Relaxed structures: amorphous SiO2/HfO2 with an oxide layer of 50% In and 50% Mg

Each slab has the added oxide between SiO2 below and HfO2 above. Learned potentials melted, quenched and relaxed it. DFT then relaxed only its middle, for up to 12 steps.

A slab (Hf24In4Mg4O106Si24), relaxed in r2SCAN:
162
Lattice="10.5 0 0 0 10.5 0 0 0 28" pbc="T T F"
O 7.79 6.24 5.014
O 10.41 6.859 5.004
O 4.939 6.402 5.066
O 6.233 4.165 5.239
O 9.533 4.225 5.344
O 2.525 7.428 5.389
O 0.733 9.463 5.375
O 2.498 0.951 5.554
O 7.831 2.153 5.636
Si 6.339 5.727 5.569
Si 9.263 5.832 5.596
O 10.414 1.648 5.66
Si 0.988 7.881 5.724
O 5.089 1.95 5.798
Si 1.001 0.464 6.002
Si 6.422 2.822 6.106
Si 9.294 2.764 6.07
Si 3.802 6.824 6.181
Si 3.625 1.691 6.465
O 2.949 3.075 6.952
O 4.55 7.909 7.146
O 3.467 5.588 7.214
O 6.349 5.993 7.176
O 9.305 6.053 7.221
O 0.857 7.606 7.327
O 0.977 0.293 7.608
O 1.061 4.887 7.563
O 3.947 0.714 7.699
O 9.174 3.035 7.693
O 6.599 3.22 7.693
O 7.126 8.416 7.651
Si 2.572 4.368 7.826
Si 5.906 7.375 7.881
Si 0.24 6.236 7.956
O 9.079 9.995 8.339
O 6.504 0.295 8.444
Si 7.905 3.385 8.671
Si 7.565 9.588 8.669
Si 0.117 10.187 8.824
Si 4.972 0.601 8.998
O 7.92 4.864 9.301
O 2.733 4.038 9.366
O 0.756 8.794 9.439
O 5.715 7.207 9.483
O 10.214 6.146 9.561
O 5.032 1.98 9.911
O 8.142 2.43 9.969
O 4.527 9.905 9.967
O 7.503 9.06 10.195
O 0.38 0.458 10.263
Mg 3.664 8.11 10.276
Si 8.889 5.606 10.351
O 3.113 6.355 10.546
Si 6.726 7.738 10.681
Si 2.848 4.828 10.801
Si 0.952 9.518 10.914
O 7.888 6.676 11.069
Si 5.055 2.7 11.386
O 2.453 9.37 11.387
Si 8.106 2.868 11.539
O 4.028 3.932 11.514
O 9.206 4.376 11.556
O 1.431 4.591 11.6
O 6.549 3.307 11.766
O 5.603 8.177 11.753
O 10.401 8.936 11.959
Mg 4.071 10.229 11.964
O 4.693 1.515 12.471
O 8.63 1.807 12.568
Si 0.23 4.851 12.637
O 10.329 6.433 12.699
O 4.796 6.348 13.344
Si 10.357 7.991 13.28
Si 5.246 7.87 13.357
O 4.058 8.964 13.601
O 0.353 3.987 13.934
O 9.019 8.643 13.964
In 8.393 0.428 14.107
O 1.175 8.245 14.165
O 6.518 8.336 14.182
In 4.63 1.736 14.621
O 3.568 3.546 14.761
O 6.582 0.922 15.022
O 3.075 0.424 15.15
In 4.582 5.346 15.061
O 10.027 0.493 15.233
Mg 1.617 3.22 15.221
Hf 2.673 8.887 15.191
O 9.5 6.401 15.325
Hf 7.935 7.644 15.42
O 6.559 6.133 15.652
O 3.308 7.023 15.865
O 7.759 9.266 16.715
O 4.773 1.813 16.804
O 1.356 1.854 16.849
O 1.286 4.447 16.836
O 1.623 9.624 16.905
Hf 9.997 5.572 17.035
O 4.703 9.716 16.997
Hf 10.287 0.526 17.147
Hf 6.492 0.602 17.126
O 8.264 4.285 17.134
O 8.393 1.339 17.23
O 4.706 4.97 17.208
Hf 3.082 0.655 17.337
Hf 2.672 5.977 17.547
Hf 6.71 5.652 17.601
O 8.478 6.882 17.636
O 0.849 6.88 17.739
O 6.499 2.023 18.625
Hf 8.338 2.939 18.648
Hf 1.27 3.191 18.623
In 4.755 3.241 18.607
O 6.252 7.353 18.58
Hf 8.098 8.593 18.624
O 3.198 7.411 18.737
Mg 1.397 8.562 18.701
Hf 4.702 8.654 18.698
O 9.92 9.555 18.737
O 10.18 1.929 18.803
O 2.993 2.101 18.773
O 10.063 4.534 19.02
O 6.542 9.895 19.03
O 2.829 4.654 19.091
O 3.087 9.984 19.096
O 6.593 4.481 19.181
O 1.268 3.431 20.749
O 4.766 3.43 20.749
O 8.267 3.431 20.75
O 1.265 8.681 20.75
O 4.768 8.681 20.752
O 8.267 8.681 20.752
O 1.268 0.706 20.945
O 4.77 0.705 20.944
O 8.267 0.705 20.949
O 1.271 5.956 20.942
O 4.767 5.956 20.945
O 8.268 5.954 20.948
Hf 3.018 4.842 21.234
Hf 6.516 4.842 21.234
Hf 10.019 4.842 21.233
Hf 3.018 10.093 21.234
Hf 6.517 10.092 21.238
Hf 10.018 10.091 21.236
Hf 1.269 2.178 22.332
Hf 4.769 2.177 22.332
Hf 8.268 2.177 22.334
Hf 1.269 7.426 22.332
Hf 4.767 7.427 22.334
Hf 8.269 7.426 22.334
O 3.018 3.47 22.705
O 6.514 3.469 22.704
O 10.018 3.468 22.703
O 3.014 8.72 22.704
O 6.517 8.719 22.71
O 10.018 8.716 22.707
O 3.019 1.03 22.758
O 6.517 1.029 22.763
O 10.018 1.029 22.759
O 3.019 6.279 22.761
O 6.516 6.28 22.758
O 10.021 6.277 22.758

A slab (Hf24In4Mg4O106Si24), relaxed in r2SCAN:
162
Lattice="10.5 0 0 0 10.5 0 0 0 28" pbc="T T F"
O 7.074 5.351 5.139
O 8.519 3.264 5.21
O 4.987 6.878 5.299
O 9.658 9.838 5.33
O 0.181 1.954 5.478
O 0.359 4.674 5.491
O 10.15 7.222 5.502
O 5.812 2.971 5.577
O 3.707 4.437 5.614
O 2.232 6.563 5.569
O 7.643 7.976 5.58
Si 7.146 3.866 5.808
Si 6.57 6.749 5.789
Si 9.993 3.36 5.902
Si 3.713 6.039 5.962
Si 9.18 8.419 6.006
Si 0.029 0.477 6.13
Si 0.732 6.16 6.07
O 3.584 1.677 6.222
Si 4.358 3.107 6.311
O 1.559 10.446 6.338
Si 2.772 0.63 7.181
O 7.267 3.893 7.432
O 6.54 6.491 7.378
O 9.819 3.483 7.513
O 9.779 0.637 7.574
O 3.912 6.239 7.566
O 9.44 8.628 7.625
O 0.684 6.24 7.7
O 3.672 9.899 7.782
O 4.418 3.445 7.881
O 2.139 1.494 8.409
Si 8.556 4.02 8.387
Si 5.299 6.483 8.39
O 8.817 5.601 8.71
Si 9.726 9.904 8.651
O 5.213 7.95 9.016
Si 10.297 6.233 9.083
Si 4.213 9.214 9.098
Si 4.396 3.91 9.414
O 5.362 5.247 9.475
O 0.567 10.196 9.548
O 8.439 9.963 9.622
O 8.42 3.142 9.725
Si 1.385 1.1 9.804
O 2.874 4.23 9.848
O 2.858 8.787 9.853
O 10.174 7.58 10.025
O 5.084 10.25 9.966
O 0.625 5.307 10.132
O 0.316 2.19 10.378
O 4.742 2.74 10.498
Si 2.084 5.228 10.824
O 2.614 0.985 10.857
Si 9.331 2.56 10.947
O 3.114 6.504 10.924
Si 8.342 10.148 11.238
Si 2.919 8.069 11.29
O 8.599 1.225 11.525
Si 3.832 1.842 11.548
Si 5.316 9.945 11.543
Si 10.354 7.887 11.664
O 6.885 9.674 11.78
O 9.483 9.235 11.93
O 1.461 8.199 11.994
O 4.278 8.722 12.005
O 9.333 3.682 12.127
O 4.881 0.815 12.254
O 1.877 4.872 12.378
O 9.815 6.718 12.64
O 3.119 2.667 12.724
Mg 0.115 4.81 13.268
O 5.642 3.613 13.44
In 7.64 3.8 13.432
In 3.792 4.62 13.389
O 3.813 6.622 14.023
O 7.401 7.871 14.123
O 0.365 0.731 14.358
O 8.319 2.1 14.369
In 2.178 1.969 14.581
Hf 9.178 7.283 14.683
In 5.575 7.415 14.72
O 0.363 8.458 14.652
O 0.308 3.216 14.764
O 8.107 5.226 14.815
Mg 2.033 7.316 14.825
O 3.88 0.813 14.88
Si 9.808 1.892 14.907
O 0.467 5.9 14.851
Mg 5.225 2.308 14.985
O 3.433 3.683 15.235
Hf 0.44 9.839 16.066
O 2.419 8.869 16.178
O 5.51 8.875 16.246
O 8.995 9.034 16.296
O 9.577 1.194 16.406
O 5.826 0.989 16.526
O 5.836 3.679 16.451
O 5.647 6.193 16.525
O 2.002 0.89 16.605
O 2.404 6.262 16.555
O 9.128 6.478 16.629
Hf 3.972 10.261 16.619
Hf 0.453 5.143 16.7
Mg 7.285 10.086 16.816
Hf 3.935 4.796 16.935
Hf 7.52 4.912 16.898
O 9.412 3.894 17.082
O 1.803 3.826 17.33
O 0.486 8.801 17.953
Hf 5.808 2.276 18.081
Hf 2.245 7.644 18.058
Hf 5.643 7.607 18.097
Hf 9.133 7.819 18.115
Hf 2.269 2.118 18.171
Hf 9.114 2.187 18.159
O 4.062 3.365 18.288
O 3.945 8.733 18.28
O 7.327 8.718 18.274
O 7.425 3.457 18.369
O 3.975 0.879 18.453
O 7.552 0.925 18.512
O 0.496 6.232 18.477
O 7.43 6.186 18.528
O 3.981 6.165 18.58
O 0.432 1.351 18.678
O 2.217 2.138 20.225
O 5.722 2.135 20.225
O 9.219 2.138 20.228
O 2.216 7.389 20.227
O 5.721 7.385 20.222
O 9.222 7.386 20.222
O 2.22 4.859 20.422
O 5.72 4.857 20.415
O 9.221 4.858 20.424
O 2.219 10.11 20.424
O 5.721 10.107 20.418
O 9.219 10.109 20.419
Hf 0.468 0.724 20.711
Hf 3.97 0.722 20.707
Hf 7.47 0.724 20.709
Hf 0.47 5.974 20.711
Hf 3.97 5.973 20.706
Hf 7.471 5.972 20.705
Hf 2.22 3.386 21.811
Hf 5.72 3.387 21.808
Hf 9.219 3.386 21.815
Hf 2.219 8.637 21.812
Hf 5.72 8.635 21.808
Hf 9.219 8.636 21.808
O 0.469 2.092 22.186
O 3.969 2.09 22.18
O 7.47 2.092 22.184
O 0.47 4.535 22.238
O 3.971 4.532 22.233
O 7.466 4.534 22.235
O 0.467 7.341 22.185
O 3.972 7.339 22.181
O 7.471 7.341 22.178
O 0.467 9.784 22.236
O 3.97 9.781 22.235
O 7.468 9.783 22.235

A slab (Hf24In4Mg4O106Si24), relaxed in r2SCAN:
162
Lattice="10.5 0 0 0 10.5 0 0 0 28" pbc="T T F"
O 1.726 0.815 5.012
O 8.563 4.352 5.066
O 8.873 7.211 5.146
O 9.904 9.843 5.133
O 4.494 1.259 5.211
O 7.326 1.817 5.336
O 9.898 2.016 5.371
O 2.766 3.223 5.394
O 5.592 3.574 5.617
Si 0.227 0.651 5.675
Si 2.967 1.622 5.705
Si 8.208 5.837 5.722
O 6.58 5.995 5.675
Si 8.563 2.838 5.752
Si 5.797 2.002 5.879
O 1.761 5.754 5.898
Si 9.53 8.482 5.961
Si 2.728 4.519 6.347
Si 5.654 4.928 6.483
O 0.451 7.987 6.515
O 4.114 5.325 6.609
Si 1.43 6.865 7.049
O 8.553 8.902 7.174
O 0.432 0.506 7.29
O 2.876 1.287 7.299
O 8.64 5.703 7.293
O 8.455 3.114 7.365
O 5.712 1.647 7.45
O 2.737 7.598 7.68
O 2.188 3.916 7.763
O 6.353 4.644 7.929
Si 7.969 4.474 8.14
Si 1.719 0.686 8.274
O 0.811 6.047 8.301
O 6.681 10.021 8.592
Si 8.082 9.222 8.672
Si 6.189 1.04 8.858
O 2.422 9.919 8.944
Si 1.904 4.905 8.988
Si 2.446 8.342 9.171
O 3.392 5.456 9.314
O 1.276 1.773 9.387
O 7.425 1.846 9.466
O 7.668 7.835 9.459
O 9.334 9.792 9.553
O 8.375 4.277 9.674
O 4.964 1.012 9.925
O 0.93 8.16 9.933
O 3.589 7.851 10.197
O 1.069 4.599 10.283
O 5.738 6.298 10.438
Mg 10.387 6.281 10.399
Si 8.074 2.87 10.548
Si 4.113 6.301 10.501
Si 10.395 9.313 10.722
Si 0.558 1.759 10.843
Si 7.045 7.213 10.844
O 9.555 2.305 10.889
O 0.625 0.168 11.235
O 8.349 6.308 11.348
Si 4.739 1.062 11.518
O 7.053 3.072 11.722
O 3.519 5.703 11.854
O 1.45 2.507 11.976
O 6.585 8.222 11.991
O 9.844 8.528 11.958
O 3.588 0.007 12.086
O 4.188 2.459 12.14
Mg 1.79 4.613 12.142
O 0.184 5.841 12.332
O 6.002 0.609 12.484
Si 9.144 5.874 12.755
In 5.162 9.203 13.039
Hf 2.559 1.445 13.331
O 8.6 4.475 13.342
In 6.002 2.682 13.439
Mg 4.181 5.657 13.671
O 3.977 7.694 13.89
Mg 9.781 8.548 13.893
O 2.596 4.461 14.05
O 8.677 6.89 13.978
O 5.87 4.668 14.136
O 1.915 10.26 14.229
O 4.092 1.788 14.636
O 1.052 2.153 14.707
Hf 7.637 5.248 14.914
O 0.91 7.654 15.11
O 9.636 10.082 15.058
Hf 2.728 8.639 15.159
O 4.839 9.83 15.254
O 10.325 5.138 15.424
O 6.477 1.6 15.514
Hf 1.468 3.952 15.506
Si 4.98 0.932 15.723
Hf 0.461 0.556 15.889
Si 0.43 6.477 16.151
O 6.681 6.49 16.234
O 7.669 4.054 16.478
O 3.626 7.689 16.705
O 2.04 9.932 16.726
O 1.796 5.785 16.768
In 5.639 8.201 16.856
O 2.092 2.883 17.144
O 7.097 9.55 17.139
O 4.402 1.173 17.207
O 9.982 1.965 17.228
O 4.271 4.609 17.233
In 7.617 2.128 17.325
O 9.936 7.012 17.295
Hf 6.271 5.085 17.759
O 10.336 9.932 18.041
Hf 3.962 2.85 18.248
Hf 3.264 6.202 18.225
O 5.936 3.108 18.267
O 5.194 6.7 18.451
Hf 8.419 9.65 18.524
Hf 0.743 2.759 18.64
Hf 1.677 9.719 18.649
O 10.456 4.484 18.682
Hf 9.43 6.107 19.028
O 7.9 0.977 19.089
O 7.824 4.967 19.073
O 2.316 7.884 19.131
O 2.221 1.125 19.153
O 2.675 4.341 19.208
O 8.206 7.836 19.256
O 0.987 2.713 20.82
O 6.237 2.714 20.826
O 0.985 6.215 20.821
O 6.235 6.216 20.826
O 0.985 9.713 20.821
O 6.234 9.714 20.826
O 3.516 2.715 21.019
O 8.764 2.715 21.023
O 3.514 6.214 21.02
O 8.762 6.217 21.024
O 3.513 9.715 21.02
O 8.762 9.715 21.023
Hf 2.402 0.965 21.304
Hf 7.651 0.966 21.311
Hf 2.403 4.463 21.304
Hf 7.653 4.465 21.31
Hf 2.401 7.964 21.304
Hf 7.649 7.966 21.313
Hf 4.988 2.713 22.41
Hf 10.24 2.714 22.407
Hf 4.986 6.213 22.41
Hf 10.238 6.215 22.407
Hf 4.985 9.714 22.411
Hf 10.238 9.714 22.407
O 1.033 0.965 22.775
O 3.841 0.965 22.833
O 6.282 0.964 22.783
O 9.093 0.966 22.836
O 1.034 4.462 22.775
O 3.842 4.464 22.834
O 6.282 4.464 22.78
O 9.094 4.467 22.835
O 1.033 7.965 22.778
O 3.84 7.964 22.832
O 6.281 7.964 22.785
O 9.093 7.966 22.836

A slab (Hf24In4Mg4O106Si24), relaxed in r2SCAN:
162
Lattice="10.5 0 0 0 10.5 0 0 0 28" pbc="T T F"
O 9.453 1.031 5.016
O 2.692 1.472 5.028
O 0.976 9.902 5.008
O 9.105 8.671 5.214
O 3.424 9.337 5.201
O 3.265 4.152 5.25
O 4.354 6.725 5.274
O 8.498 3.562 5.397
Si 9.963 10.041 5.527
O 0.69 3.065 5.646
Si 2.359 10.477 5.623
O 5.934 4.643 5.685
O 8.193 6.123 5.741
Si 9.647 2.476 5.811
Si 2.338 2.895 5.778
Si 4.397 5.188 5.889
Si 4.208 8.184 6.021
Si 7.524 4.675 6.125
Si 8.807 7.499 6.347
O 5.645 8.907 6.299
O 9.979 10.101 7.149
O 10.143 7.243 7.211
O 2.252 0.192 7.255
O 2.799 2.696 7.335
O 9.347 2.107 7.374
O 3.351 7.867 7.374
O 7.481 0.161 7.501
O 3.961 5.355 7.457
O 7.769 8.031 7.454
Si 6.704 9.219 7.484
O 7.533 4.379 7.712
Si 9.003 0.622 7.931
Si 2.952 1.328 8.199
Si 3.072 6.487 8.209
O 1.5 6.109 8.342
O 4.458 0.77 8.463
Si 0.094 6.781 8.675
O 5.99 9.208 8.954
O 6.56 2.447 9.201
Si 7.415 3.847 9.192
O 9.618 5.731 9.381
O 9.2 0.394 9.534
O 2.135 1.525 9.597
O 8.883 3.287 9.615
Si 4.963 10.236 9.634
O 3.632 6.722 9.709
O 0.264 7.946 9.78
O 0.909 3.949 10.034
O 6.819 4.863 10.236
Si 9.843 4.392 10.265
O 3.826 9.333 10.325
O 4.231 3.061 10.39
Si 5.672 2.37 10.524
Si 1.483 2.565 10.651
O 5.524 0.706 10.862
Si 3.621 7.822 10.88
Si 9.82 0.49 11.019
O 0.113 1.873 11.226
Si 0.642 8.255 11.317
O 0.365 9.83 11.409
O 2.181 7.874 11.614
O 9.381 4.507 11.808
O 6.249 2.842 12.008
Mg 7.371 4.705 12.049
O 4.719 7.432 11.982
O 2.043 2.944 12.127
O 8.756 0.542 12.233
In 4.003 3.592 12.338
O 10.347 7.453 12.497
Mg 0.112 3.404 12.937
Mg 5.791 1.202 13.035
O 6.371 5.787 13.274
Si 4.972 6.504 13.316
O 3.777 5.312 13.382
O 0.687 5.103 13.671
Si 8.874 0.932 13.834
O 4.209 2.093 13.79
Si 0.278 6.658 13.847
O 7.242 0.734 14.161
O 9.563 2.337 14.175
O 2.024 10.223 14.425
O 1.723 7.171 14.523
O 4.554 7.449 14.573
O 9.46 10.253 14.841
In 2.36 5.037 14.939
O 9.707 6.787 15.05
Hf 2.92 1.328 15.073
Hf 3.011 8.652 15.137
O 1.725 3.052 15.29
O 4.403 10.25 15.291
In 7.585 9.727 15.537
O 3.517 5.11 16.665
O 1.388 1.173 16.846
Hf 0.14 3.002 16.771
O 0.765 5.083 16.848
O 1.22 8.543 16.828
O 6.415 8.636 16.789
O 6.687 0.966 16.883
O 3.998 1.675 16.925
O 6.209 5.075 16.931
O 9.061 8.658 16.934
O 9.368 1.456 16.967
Hf 10.287 6.945 16.951
O 3.84 8.414 16.999
Mg 4.971 6.701 17.238
In 4.931 3.514 17.262
Hf 5.014 10.238 17.27
Hf 10.332 10.229 17.284
O 8.795 3.604 17.855
O 8.754 6.565 18.191
Hf 7.822 1.6 18.354
Hf 7.486 5.016 18.445
Hf 2.287 5.095 18.419
Hf 2.509 1.565 18.529
Hf 2.446 8.421 18.529
Hf 7.607 8.482 18.497
O 0.93 3.084 18.675
O 3.469 6.656 18.743
O 3.501 10.282 18.652
O 8.777 10.291 18.718
O 3.437 3.391 18.759
O 0.939 6.813 18.849
O 6.367 3.141 18.885
O 6.297 6.834 18.921
O 0.98 10.18 18.948
O 6.196 10.039 18.976
O 2.133 1.472 20.57
O 7.383 1.471 20.572
O 2.132 4.966 20.568
O 7.382 4.968 20.573
O 2.131 8.471 20.566
O 7.38 8.469 20.571
O 4.854 1.467 20.76
O 10.105 1.475 20.767
O 4.854 4.964 20.765
O 10.103 4.97 20.764
O 4.853 8.465 20.762
O 10.103 8.471 20.766
Hf 0.717 6.72 21.05
Hf 0.722 3.223 21.055
Hf 5.972 3.216 21.053
Hf 5.968 6.716 21.054
Hf 0.719 10.222 21.052
Hf 5.97 10.217 21.053
Hf 3.386 1.466 22.154
Hf 8.635 1.471 22.157
Hf 3.383 4.964 22.154
Hf 8.635 4.968 22.157
Hf 3.381 8.465 22.151
Hf 8.631 8.469 22.156
O 2.091 3.22 22.53
O 7.34 3.22 22.53
O 2.087 6.721 22.521
O 7.337 6.722 22.528
O 2.089 10.217 22.525
O 7.338 10.22 22.528
O 4.533 3.213 22.579
O 9.783 3.222 22.583
O 4.528 6.714 22.578
O 9.779 6.718 22.579
O 4.53 10.216 22.575
O 9.78 10.221 22.578

A slab (Hf24In4Mg4O106Si24), relaxed in r2SCAN:
162
Lattice="10.5 0 0 0 10.5 0 0 0 29" pbc="T T F"
O 9.097 1.572 5.409
O 8.231 4.339 5.498
O 7.171 6.848 5.499
O 8.261 9.441 5.555
O 0.413 10.182 5.798
Si 9.341 0.075 6.06
Si 8.939 3.014 6.201
O 5.529 4.785 6.17
Si 7.1 5.345 6.18
Si 7.196 8.347 6.187
O 5.653 8.899 6.205
O 3.192 10.084 6.15
O 5.599 0.946 6.383
O 2.897 3.779 6.622
O 10.487 3.394 6.712
Si 4.717 10.113 6.77
Si 1.708 10.411 6.782
O 1.726 1.472 7.221
O 7.702 2.66 7.225
Si 4.393 4.19 7.228
Si 1.526 3.075 7.286
Si 6.295 1.896 7.522
O 9.164 0.213 7.678
O 7.541 5.536 7.739
O 7.702 8.119 7.716
O 5.116 2.912 7.924
O 1.435 9.415 8.038
O 4.487 10.1 8.379
O 4.138 5.215 8.461
O 6.744 0.899 8.713
Si 7.386 6.855 8.683
O 1.603 3.578 8.819
Si 8.28 0.438 8.998
O 5.848 6.997 9.182
Si 1.633 9.178 9.625
O 9.081 1.65 9.72
Si 5.001 5.724 9.754
Si 4.48 9.694 9.936
O 3.149 8.771 10.021
O 8.315 9.769 10.098
O 8.036 7.239 10.155
O 0.681 8.012 10.254
O 1.251 0.069 10.408
Si 1.609 3.702 10.41
O 5.917 4.609 10.386
O 5.853 9.097 10.517
O 4.141 0.532 10.752
O 4.032 6.408 10.845
Si 7.391 8.655 10.825
O 0.047 3.489 10.871
O 2.683 2.692 11.014
Si 9.423 2.298 11.136
O 1.827 5.148 11.063
O 8.24 3.198 11.706
Si 3.523 1.555 11.809
Mg 6.28 3.423 11.788
Mg 9.458 4.881 11.909
Si 2.916 6.023 11.92
Si 0.601 7.809 11.886
Si 0.906 0.23 11.995
O 10.18 1.277 12.155
O 9.921 6.803 12.339
O 2.048 7.298 12.433
O 7.538 8.706 12.435
O 0.414 9.295 12.537
O 4.775 2.151 12.599
O 2.3 0.817 12.723
O 3.606 5.274 13.162
O 5.194 7.735 13.344
O 6.246 4.206 13.57
O 9.827 4.548 13.733
Si 6.646 8.309 13.774
Hf 5.328 5.822 14.068
O 7.302 6.857 14.311
Mg 5.43 2.626 14.371
In 9.378 6.515 14.456
O 6.616 9.398 14.951
O 1.469 9.695 15.117
Si 10.111 3.805 15.153
O 9.112 2.527 15.302
O 1.153 3.257 15.258
O 1.885 6.179 15.334
In 2.314 1.042 15.396
O 3.71 2.67 15.419
In 2.592 8.066 15.613
O 6.521 2.169 15.942
O 4.606 5.402 15.852
O 10.033 7.765 15.887
Hf 2.666 4.498 16.015
O 9.765 5.073 16.15
O 4.255 0.296 16.169
O 4.574 7.912 16.291
Si 8.078 1.969 16.418
In 10.229 9.731 16.732
O 8.365 0.386 16.831
Hf 5.718 9.512 16.804
O 1.066 0.863 17.093
Hf 4.709 2.041 17.245
Hf 0.16 6.524 17.484
O 6.574 4.769 17.584
O 1.485 4.896 17.625
Hf 5.435 6.362 17.6
O 1.781 7.878 17.572
O 6.83 7.89 17.639
O 8.374 2.738 17.834
O 3.782 3.815 17.77
O 6.019 0.729 18.163
O 9.739 8.376 18.324
O 3.431 1.328 18.591
O 4.452 9.03 18.73
O 9.21 5.905 18.779
O 3.995 6.218 18.936
Hf 7.806 4.442 19.042
O 9.894 0.757 19.135
Hf 1.378 1.016 19.051
Hf 7.987 1 19.199
Hf 2.621 4.584 19.266
Hf 8.092 7.819 19.259
Hf 2.85 7.995 19.271
Mg 4.641 0.261 19.654
O 1.561 2.888 19.79
O 6.834 6.196 19.759
O 1.591 6.28 19.801
O 1.788 9.685 19.804
O 7.258 9.652 19.793
O 6.983 2.7 19.866
O 2.951 0.946 21.423
O 8.203 0.954 21.429
O 2.953 4.45 21.424
O 8.203 4.444 21.429
O 2.952 7.948 21.428
O 8.202 7.948 21.428
O 0.424 0.947 21.618
O 5.675 0.949 21.619
O 0.425 4.449 21.62
O 5.675 4.447 21.622
O 0.424 7.949 21.622
O 5.676 7.947 21.623
Hf 1.539 2.699 21.904
Hf 6.792 2.698 21.915
Hf 1.54 6.199 21.91
Hf 6.789 6.197 21.912
Hf 1.54 9.698 21.908
Hf 6.79 9.699 21.91
Hf 4.203 0.946 23.008
Hf 9.455 0.948 23.013
Hf 4.203 4.446 23.011
Hf 9.455 4.447 23.013
Hf 4.204 7.947 23.012
Hf 9.454 7.947 23.012
O 0.103 2.697 23.433
O 2.909 2.699 23.378
O 5.35 2.696 23.437
O 8.16 2.701 23.392
O 0.101 6.198 23.436
O 2.909 6.198 23.385
O 5.351 6.196 23.436
O 8.16 6.199 23.385
O 0.101 9.698 23.436
O 2.909 9.702 23.383
O 5.35 9.697 23.434
O 8.16 9.701 23.383

A slab (Hf24In4Mg4O106Si24), relaxed in r2SCAN:
162
Lattice="10.5 0 0 0 10.5 0 0 0 29" pbc="T T F"
O 8.393 4.509 5.304
O 8.244 7.063 5.294
O 7.973 9.884 5.378
O 0.347 5.81 5.515
O 7.394 2.097 5.646
O 5.726 4.216 5.779
O 3.001 4.612 5.808
Si 9.213 5.822 5.83
O 9.852 1.128 5.982
Si 7.237 3.66 6.082
Si 8.273 8.459 6.135
Si 8.248 0.815 6.154
O 0.649 3.451 6.225
Si 1.443 4.853 6.318
O 4.195 2.248 6.415
Si 4.308 3.884 6.502
O 9.821 8.393 6.572
Si 0.405 1.994 6.862
O 1.873 1.411 7.113
O 1.326 9.439 7.382
Si 3.43 1.327 7.502
O 9.158 5.789 7.457
O 7.431 8.527 7.551
O 3.8 10.243 7.607
O 7.784 0.582 7.708
O 7.485 3.846 7.695
O 1.698 5.361 7.849
Si 0.031 8.687 7.975
O 4.382 4.26 8.106
O 3.086 7.684 8.169
Si 2.68 9.255 8.23
O 10.147 2.132 8.258
Si 8.338 4.94 8.553
Si 7.905 9.722 8.589
Si 1.965 6.646 8.788
O 0.535 7.417 8.845
O 9.495 9.501 8.919
O 3.798 1.893 8.975
Si 4.841 3.166 9.291
O 7.186 5.699 9.434
O 6.181 2.261 9.55
O 9.354 4.255 9.555
Si 9.83 2.72 9.767
O 2.987 9.205 9.902
O 7.072 10.158 9.892
O 5.022 7.081 10.005
O 8.65 1.769 10.329
O 2.509 6.479 10.291
Si 7.121 1.239 10.398
O 4.974 4.329 10.427
Si 5.877 5.741 10.439
Si 3.614 7.747 10.488
O 0.493 2.968 10.896
O 6.638 1.152 11.917
O 6.274 5.87 11.973
O 3.604 7.863 12.089
O 1.425 10.499 12.307
Si 0.239 3.61 12.42
O 9.168 3.845 12.571
O 1.106 4.906 13.008
Mg 2.724 6.312 13.043
In 7.798 5.208 13.073
In 3.05 9.591 13.162
Si 5.987 0.922 13.369
O 0.764 2.43 13.429
O 5.124 10.024 13.446
Si 0.783 0.802 13.549
O 8.645 6.975 13.517
O 5.01 2.192 13.614
O 9.753 0.343 13.9
O 3.488 4.889 14.253
O 2.4 7.898 14.318
O 7.195 0.889 14.485
O 1.967 0.497 14.685
O 6.809 4.347 14.743
Hf 4.943 3.71 14.83
Si 8.893 7.68 14.909
Si 8.561 0.118 14.991
O 10.37 8.352 15.02
Mg 5.699 8.851 15.024
O 7.914 9.045 15.018
In 1.602 4.502 15.106
Si 1.371 7.987 15.558
O 5.51 7.068 15.757
O 1.204 6.422 16.123
O 8.722 6.629 16.137
O 4.54 10.16 16.134
O 4.363 2.572 16.338
O 1.546 2.89 16.294
Mg 7.808 4.898 16.295
O 9.133 0.489 16.443
Hf 2.923 1.066 16.398
O 1.681 9.113 16.677
O 9.627 4.294 16.796
O 3.7 5.195 17.562
Hf 10.213 6.103 17.627
Hf 5.197 6.528 17.579
In 0.009 9.94 17.641
O 1.286 1.13 17.874
O 6.614 4.944 17.863
O 3.868 8.138 17.939
Hf 0.196 2.967 17.976
Hf 5.2 9.766 18.041
O 6.514 0.79 18.143
O 9.839 8.047 18.136
O 6.582 8.174 18.145
O 3.724 0.781 18.262
Mg 5.009 2.445 18.258
O 1.013 4.722 18.512
O 8.72 2.765 18.859
O 8.843 5.956 19.125
O 3.355 3.007 19.337
Hf 2.981 4.987 19.387
Hf 8.157 8.077 19.389
O 9.47 10.372 19.449
Hf 7.609 4.328 19.556
Hf 7.681 1.012 19.683
Hf 2.365 1.24 19.744
Hf 3.043 8.319 19.709
O 6.216 2.824 19.799
O 4.563 6.351 19.768
O 1.648 9.803 19.924
O 0.732 2.438 20.002
O 4.596 9.697 20.001
O 1.755 6.718 20.103
O 7.348 9.616 20.483
O 7.205 6.97 20.888
O 9.527 8.094 21.07
O 8.888 4.064 21.241
O 3.796 4.541 21.386
O 3.813 1.161 21.546
O 6.427 1.159 21.495
O 9.134 1.264 21.524
O 6.324 4.606 21.505
O 3.863 8.011 21.51
Hf 10.221 10.071 21.46
O 1.042 4.634 21.729
Hf 0.372 6.63 21.712
Hf 5.304 2.888 21.882
Hf 5.41 6.421 21.912
Hf 10.472 2.832 21.989
O 1.114 0.975 22.053
Hf 5.21 10.1 22.225
O 1.135 8.578 22.259
Hf 7.985 7.842 22.583
O 6.009 8.369 22.714
Hf 7.896 4.534 22.907
O 9.289 6.267 22.919
Hf 2.59 4.637 23.031
O 8.724 9.742 23.022
Hf 7.764 1.221 23.06
Hf 2.689 1.357 23.193
Hf 2.83 7.983 23.169
O 3.937 2.958 23.422
O 6.657 2.973 23.39
O 4.015 6.249 23.431
O 6.859 6.208 23.409
O 9.133 2.891 23.541
O 1.56 6.392 23.473
O 1.459 2.967 23.594
O 3.391 9.938 23.617
O 6.147 0.278 23.8
